Relaxed structures: amorphous Ge10As6Ga6Se69.4Te8.6

A learned potential made each cell by melting and quenching, and set its density. DFT then relaxed only the atoms.

A cell of the glass (As5Ga5Ge8Se56Te7), relaxed in r2SCAN-D3:
81
Lattice="13.6326 0 0 0 13.6326 0 0 0 13.6326" pbc="T T T"
Se 9.671 11.736 0.075
Se 7.456 7.899 0.163
Se 10.457 1.678 0.288
Se 10.329 5.738 0.349
Se 0.408 0.412 0.705
Se 6.778 0.645 1.03
Se 1.017 10.366 1.178
Se 3.978 5.019 1.394
Te 4.997 8.262 1.446
Se 1.544 8.067 1.501
Se 3.417 2.859 2.337
Se 11.389 8.772 2.4
Se 7.44 5.353 2.764
Se 5.577 10.17 2.818
Ge 13.014 10.452 2.924
Se 7.547 13.05 2.867
Se 13.392 2.681 3.005
Se 2.448 13.491 2.981
As 5.202 6.103 3.169
Se 11.909 12.54 3.295
Se 12.254 6.78 3.512
Se 9.857 2.338 3.714
Se 5.21 2.634 3.845
Ge 0.805 7.707 3.799
Ge 0.883 1.041 4.361
Se 8.003 1.123 4.444
As 8.157 9.303 4.352
Se 3.818 12.691 4.729
Se 0.655 9.832 4.819
Se 12.978 4.076 4.854
Se 2.206 6.19 4.94
As 8.312 5.901 4.957
Se 12.891 13.187 5.32
Ge 4.163 1.25 5.543
Se 6.848 7.697 5.619
Se 10.351 8.99 5.573
Se 7.515 11.258 5.644
Se 2.04 2.164 6.122
Te 10.881 3.193 6.107
Se 7.361 4.128 6.378
Te 9.817 11.74 6.677
Te 5.039 4.722 7.176
Ga 1.82 6.757 7.241
Se 9.128 0.468 7.376
Se 5.649 0.953 7.39
Se 13.258 7.897 7.541
Se 9.705 8.715 7.821
Se 3.122 8.776 7.898
Se 9.712 6.366 7.997
Se 12.767 4.043 8.129
Se 11.176 0.639 8.614
Ge 11.969 6.144 8.705
Se 4.082 13.379 8.665
Se 1.867 5.018 8.915
Se 0.459 11.461 8.921
Ge 1.053 9.249 9.089
Se 2.809 1.398 9.698
Se 5.65 4.429 9.669
Se 6.779 8.227 9.785
Ga 4.471 8.298 9.989
Se 11.926 10.835 10.157
Te 3.678 5.765 10.6
Se 10.159 3.759 10.672
As 11.064 13.021 10.702
Se 13.102 0.627 10.766
Se 12.084 6.974 10.92
Se 7.849 0.835 11.089
Se 1.31 8.318 11.274
Se 3.301 9.596 11.612
Ga 7.286 9.464 11.747
Se 3.571 1.481 11.928
Ge 11.6 4.974 12.139
Te 9.909 9.795 12.105
Se 5.973 11.351 12.144
Ge 8.947 2.509 12.298
As 8.446 5.987 12.484
Ga 12.62 1.75 12.849
Se 13.591 3.955 12.754
Ga 7.66 12.861 12.909
Te 2.343 13.152 12.932
Se 7.201 4.011 13.102

A cell of the glass (As5Ga5Ge8Se56Te7), relaxed in r2SCAN-D3:
81
Lattice="13.6326 0 0 0 13.6326 0 0 0 13.6326" pbc="T T T"
Se 5.918 6.075 0.019
Se 11.36 2.416 0.233
Se 0.815 0.533 0.346
Se 4.45 13.231 0.341
Ge 7.24 8.021 0.477
Se 9.4 3.533 0.631
Te 7.68 1.634 0.808
Te 12.895 6.941 1.058
Se 9.227 7.383 1.487
Ga 10.406 9.475 1.501
Se 6.61 4.874 1.902
Se 5.949 9.302 2.024
As 2.05 3.379 2.246
Se 2.661 5.722 2.372
Se 12.436 8.85 2.664
Se 9.324 11.279 2.712
Te 11.972 2.054 3.125
Se 13.626 3.989 3.368
Ge 4.67 4.966 3.357
Ge 7.569 10.013 3.601
Se 0.724 11.387 3.567
Te 2.383 13.474 3.6
Te 8.322 0.738 3.664
Se 3.919 2.792 3.913
Te 5.625 13.364 3.951
Se 7.945 3.103 4.421
Se 10.503 5.554 5.041
Se 5.184 6.464 5.148
Se 6.242 11.249 5.152
Se 12.865 11.974 5.22
Se 8.374 8.554 5.358
Se 11.559 1.76 5.744
Ge 9.907 3.408 5.827
Se 1.941 0.526 6.012
Se 2.425 9.677 6.121
Se 9.748 10.184 6.305
Se 13.312 7.721 6.396
As 5.357 4.808 6.866
As 0.902 12.167 6.985
Se 9.38 13.299 7.004
Ge 11.601 6.153 7.068
Se 2.922 4.575 7.18
Se 8.82 3.582 7.925
Se 4.54 12.326 7.891
Se 12.806 4.372 8.018
As 8.403 11.303 8.011
Te 5.544 1.118 8.083
Se 2.708 8.628 8.061
Se 0.873 7.097 8.339
Se 13.073 13.514 8.446
Se 9.999 7.19 8.464
Se 6.036 6.344 8.554
Ge 9.175 1.359 8.708
Se 2.854 2.957 8.843
Se 5.297 11.101 9.709
Se 10.03 11.088 9.796
Se 7.184 0.743 9.951
Se 6.273 4.574 10.084
Se 1.264 10.584 10.139
Ga 11.935 3.749 10.188
Se 10.937 1.478 10.277
Se 11.303 7.232 10.405
Ge 0.572 12.833 10.409
Se 2.752 0.222 10.588
Se 2.863 6.386 10.611
Ga 3.969 4.217 10.699
Ga 3.342 11.475 11.075
Se 0.536 3.261 11.162
Se 10.658 5.267 11.49
Se 7.424 8.714 11.81
Ge 9.023 10.485 11.879
Se 12.943 0.059 12.263
Se 0.27 8.113 12.63
Se 4.143 3.135 12.814
As 2.051 6.483 12.828
Se 7.545 12.058 12.843
Ga 2.922 1.095 12.85
Se 11.077 10.286 12.979
Se 0.58 4.456 13.138
Se 9.269 0.041 13.31
Se 3.391 11.203 13.431

A cell of the glass (As5Ga5Ge8Se57Te7), relaxed in r2SCAN-D3:
82
Lattice="13.6903 0 0 0 13.6903 0 0 0 13.6903" pbc="T T T"
Se 8.164 9.453 0.061
Ge 2.595 6.241 0.308
Se 11.811 5.718 0.359
Ge 4.689 9.096 0.404
Se 12.91 1.643 0.551
Se 6.685 7.896 0.958
Se 1.319 4.441 1.149
Ga 7.253 11.422 1.14
Se 6.143 2.128 1.219
Se 4.882 11.277 1.229
Se 1.62 12.365 1.55
Se 2.932 8.123 1.699
Se 11.153 9.552 1.724
Ga 13.499 0.035 2.213
Te 8.427 1.773 2.384
Se 4.587 1.547 2.858
Se 5.237 5.415 3.119
Se 9.018 6.2 3.159
Se 11.63 3.203 3.317
Se 8.181 11.872 3.322
Se 11.611 12.817 3.344
Se 1.9 4.388 3.441
Ga 10.584 7.985 3.517
Ge 5.387 3.363 4.224
Se 0.972 0.99 4.324
Se 12.561 6.867 4.324
Ge 0 3.265 4.36
Ga 10.78 5.209 4.406
As 7.689 9.757 4.39
Se 7.666 2.701 4.682
Te 5.636 12.634 4.981
As 2.48 11.011 5.108
Ge 12.959 13.135 5.226
Ga 4.605 6.046 5.399
Se 9.78 9.299 5.368
Se 2.571 7.336 5.49
Se 4.153 3.693 6.179
Se 0.29 11.204 6.15
Se 6.605 10.7 6.342
Se 3.511 12.741 6.433
Se 0.38 4.036 6.585
Se 3.217 9.29 6.63
Se 10.151 4.678 6.695
Se 6.52 6.757 6.693
Se 11.719 0.523 6.903
Se 12.586 7.7 7.129
Ge 12.225 5.381 7.446
Se 7.81 0.734 7.613
As 13.674 1.5 8
Se 9.421 10.841 8.377
As 5.744 5.502 8.527
Te 8.059 2.859 9.002
Se 3.613 6.7 9.005
Ge 8.403 12.815 9.278
Se 9.135 7.342 9.363
Se 0.961 13.288 9.423
Se 2.412 2.401 9.55
Se 12.055 2.579 9.51
Se 12.629 8.142 9.599
Se 12.699 4.823 9.727
Se 0.688 9.61 9.909
Se 13.024 11.603 9.858
As 5.201 0.517 9.981
Se 7.334 6.181 10.3
Se 9.098 9.51 10.31
Se 6.505 12.158 10.469
Se 10.093 0.161 10.626
Se 6.407 2.365 10.94
Ge 3.634 7.053 11.297
Se 1.55 2.72 11.599
Se 4.375 9.269 11.745
Se 1.366 6.748 12.033
Se 3.965 13.625 12.02
Te 13.473 0.418 12.067
Te 10.11 12.274 12.591
Se 4.589 5.526 12.87
Se 3.313 1.857 13.07
Te 0.581 11.597 13.089
Se 9.18 3.159 13.471
Se 9.43 5.371 13.541
Te 12.204 8.143 13.58
Se 8.102 13.415 13.657

A cell of the glass (As5Ga5Ge8Se57Te7), relaxed in r2SCAN-D3:
82
Lattice="13.6903 0 0 0 13.6903 0 0 0 13.6903" pbc="T T T"
Se 3.365 11.515 0.222
Se 2.284 8.047 0.255
Se 12.299 3.773 0.464
Se 0.661 0.549 0.594
Ge 0.341 9.148 0.945
Se 6.04 8.617 1.123
Se 9.265 10.385 1.377
Se 7.82 2.049 1.635
Se 12.41 7.501 1.585
Se 10.587 12.357 1.598
Te 0.795 4.013 1.813
Ga 3.935 8.053 2.045
Ga 4.157 11.719 2.465
Se 0.498 10.844 2.641
Se 3.808 5.693 2.749
Se 8.925 7.092 2.681
Se 6.362 12.514 2.721
As 0.285 6.456 3.069
Se 3.036 0.15 3.213
Se 6.311 2.819 3.249
Se 10.359 3.104 3.401
Ge 9.284 9.284 3.512
Ga 5.481 0.669 3.912
Se 0.544 2.574 3.911
Se 3.753 9.664 3.918
Se 9.924 0.924 4.209
As 1.343 9.364 4.322
Se 8.509 5.923 4.674
Ge 12.242 3.554 4.782
Se 12.39 5.928 4.801
Se 11.311 9.323 4.813
Se 7.517 10.106 4.842
Se 2.905 5.736 4.923
Te 11.358 11.868 5.036
Se 6.402 6.601 5.45
Te 1.8 13.396 5.399
Se 3.91 3.601 5.558
Se 5.451 0.833 6.325
Se 1.087 10.645 6.345
Ge 9.759 1.658 6.48
Se 8.025 3.277 6.561
As 7.566 8.409 6.565
Te 4.021 12.47 6.735
Se 11.925 2.614 6.938
Se 5.607 9.403 7.541
Ge 10.786 11.947 7.604
Ge 3.052 3.768 7.753
Se 0.228 8.779 7.812
Se 1.143 5.173 7.902
Se 9.21 13.685 8.079
Se 9.91 9.835 8.26
Se 1.956 1.824 8.591
As 8.178 3.538 8.949
Se 12.7 12.476 8.972
Se 7.765 5.89 9.296
Se 4.557 4.663 9.359
As 0.426 3.481 9.509
Se 5.95 2.8 9.636
Ge 13.604 10.347 9.554
Ga 6.385 10.137 9.66
Te 2.871 8.563 9.881
Se 8.713 10.537 10.199
Se 9.759 6.382 10.322
Se 2.084 10.984 10.275
Se 5.747 12.366 10.496
Se 5.091 8.682 11.235
Se 12.39 9.108 11.204
Se 3.442 0.578 11.504
Se 1.643 4.163 11.487
Se 7.925 1.669 11.723
Te 0.887 0.291 11.937
Se 9.69 5.325 12.505
Se 6.883 11.792 12.464
Te 13.479 5.459 12.619
Se 10.084 1.457 12.694
Se 12.843 10.477 13.036
Se 10.707 12.923 12.994
Se 7.486 5.445 13.205
Ga 5.226 10.189 13.244
Se 4.605 3.138 13.446
Ge 6.952 3.094 13.378
Se 4.313 0.708 13.636

A cell of the glass (As5Ga5Ge8Se56Te7), relaxed in r2SCAN-D3:
81
Lattice="13.6326 0 0 0 13.6326 0 0 0 13.6326" pbc="T T T"
Ge 12.687 7.939 0.149
Se 7.962 12.077 0.083
Te 2.144 1.62 0.488
Se 7.328 7.566 0.477
Se 1.849 12.636 0.539
Ga 9.488 6.609 0.624
Te 10.988 0.857 0.721
Se 1.259 8.396 0.81
Ge 8.127 3.04 0.885
Te 6.257 13.407 1.368
Se 9.285 10.698 1.489
Se 9.659 4.535 1.823
Se 3.761 6.102 1.938
Se 11.095 7.941 1.879
Ge 5.01 4.147 1.988
Se 3.826 2 2.365
Se 7.691 1.465 2.614
Ge 10.459 12.473 2.564
Se 12.844 12.273 2.72
Se 3.297 9.796 2.808
As 0.997 9.167 3.045
Te 0.54 3.113 3.622
Se 6.185 4.317 4.014
Ga 5.017 6.419 4.008
Se 6.422 8.54 3.967
Se 1.147 7.01 4.235
Se 12.256 4.529 4.494
Se 4.272 12.769 4.775
Se 9.828 12.976 4.82
Se 10.394 3.166 4.882
Ga 4.144 9.249 4.984
Te 13.41 13.442 5.003
Se 7.771 11.945 5.175
Se 2.326 3.007 5.473
Se 9.755 9.232 5.536
Se 6.202 0.082 5.639
Se 3.719 7.081 5.899
Ge 7.679 8.138 5.971
Se 13.552 7.614 6.085
Se 3.748 11.112 6.404
Se 7.928 5.852 6.586
Se 13.442 11.483 6.613
As 10.999 2.259 7.044
Te 1.577 1.464 7.349
Se 8.762 1.261 7.477
Te 0.805 5.33 7.579
As 9.856 9.928 7.85
Se 11.471 11.756 7.884
Se 6.678 8.93 7.988
Se 7.169 2.81 8.123
Se 10.977 4.249 8.326
Ge 6.732 6.597 8.507
Se 10.977 7.952 8.595
Se 4.66 5.564 8.825
Se 0.528 8.856 8.78
Se 2.813 9.286 8.888
Se 1.363 3.227 9.192
Se 4.648 13.048 9.299
As 0.149 6.655 9.799
Se 11.277 0.878 9.968
Ga 3.729 7.373 10.085
Se 0.855 12.71 10.22
Se 6.725 2.337 10.422
Se 10.683 3.092 10.421
Se 6.591 0.014 10.48
Se 7.787 6.034 10.593
Ga 10.65 8.387 10.94
Ge 3.05 13.157 11.056
Se 1.948 6.363 11.3
Se 8.734 9.748 11.252
Se 5.1 8.904 11.352
As 13.139 0.608 11.508
Ge 7.219 8.025 11.808
Se 3.35 1.77 11.91
Se 10.453 6.088 11.986
Se 12.522 9.428 11.968
Se 9.154 1.754 12.753
Se 11.855 12.614 12.847
Se 12.626 5.724 12.907
Se 3.614 11.791 12.945
Se 6.144 3.865 13.545

A cell of the glass (As5Ga5Ge8Se57Te7), relaxed in r2SCAN-D3:
82
Lattice="13.6903 0 0 0 13.6903 0 0 0 13.6903" pbc="T T T"
As 12.131 5.667 0.384
Se 1.14 5.518 0.459
Se 9.401 5.887 0.456
Se 7.564 11.054 0.61
Se 9.219 12.729 0.724
Se 12.459 1.853 0.778
Ga 9.774 8.304 0.784
Se 5.233 4.15 0.855
Te 5.525 6.641 1.252
Se 1.947 7.364 1.543
Se 10.268 1.995 1.677
Se 11.984 8.415 1.834
Te 3.158 3.155 2.022
Se 12.824 12.34 2.003
Se 8.17 9.402 2.16
Te 1.602 11.006 2.39
Se 4.125 9.935 2.7
Se 4.401 1.118 2.843
Se 11.577 4.753 3.184
Ge 11.416 7.101 3.738
Se 8.191 0.105 3.759
Se 10.375 0.966 3.824
Se 0.16 1.847 3.834
As 0.204 4.287 3.75
Se 2.036 6.774 3.861
Se 7.742 3.984 4.233
Se 1.772 12.624 4.406
Ge 3.606 8.51 4.452
Se 9.222 7.241 4.64
Ge 7.143 1.857 5.039
Se 4.837 1.341 5.147
Se 5.608 7.342 5.077
Te 10.618 11.617 5.136
Se 12.606 7.911 5.626
Se 3.461 11.744 5.726
Se 12.873 11.187 6.095
Ge 0.256 2.176 6.201
Se 0.358 4.544 6.167
Se 2.615 9.631 6.342
Te 4.601 5.502 6.475
As 8.195 4.433 6.585
Ge 10.4 7.807 6.658
Se 10.593 4.237 6.775
Se 7.066 12.34 6.997
Se 12.058 1.038 7.098
Se 7.82 2.118 7.255
Se 2.12 1.292 7.359
Ga 9.272 11.419 7.413
Se 8.919 9.086 7.907
Se 10.782 6.04 8.215
Ga 12.522 11.352 8.578
Se 4.415 6.615 8.764
Te 1.959 7.449 8.894
Ge 6.158 12.385 9.149
Se 10.524 12.47 9.108
Se 12.528 1.96 9.202
Se 12.631 8.983 9.192
Ge 0.905 0.788 9.354
Se 0.909 5.168 9.391
Se 5.045 0.803 9.513
Se 4.744 10.504 9.481
Se 0.798 12.171 9.738
Te 3.003 3.902 10.214
Se 8.352 5.362 10.208
Se 7.615 12.476 11.021
Se 1.779 1.966 11.271
Ge 6.26 0.67 11.536
Ga 12.064 8.909 11.511
Se 6.75 4.393 11.669
Se 12.156 6.396 11.655
Ga 9.68 6.552 11.813
As 4.837 10.621 11.902
Se 9.664 9.03 12.107
Se 7.745 2.355 12.33
Se 3.389 8.707 12.262
Se 3.305 12.448 12.333
Se 5.282 7.32 12.481
Se 10.729 12.517 12.617
Se 12.073 3.508 12.876
Se 13.625 9.833 13.045
Se 4.855 0.138 13.41
As 13.034 12.204 13.352
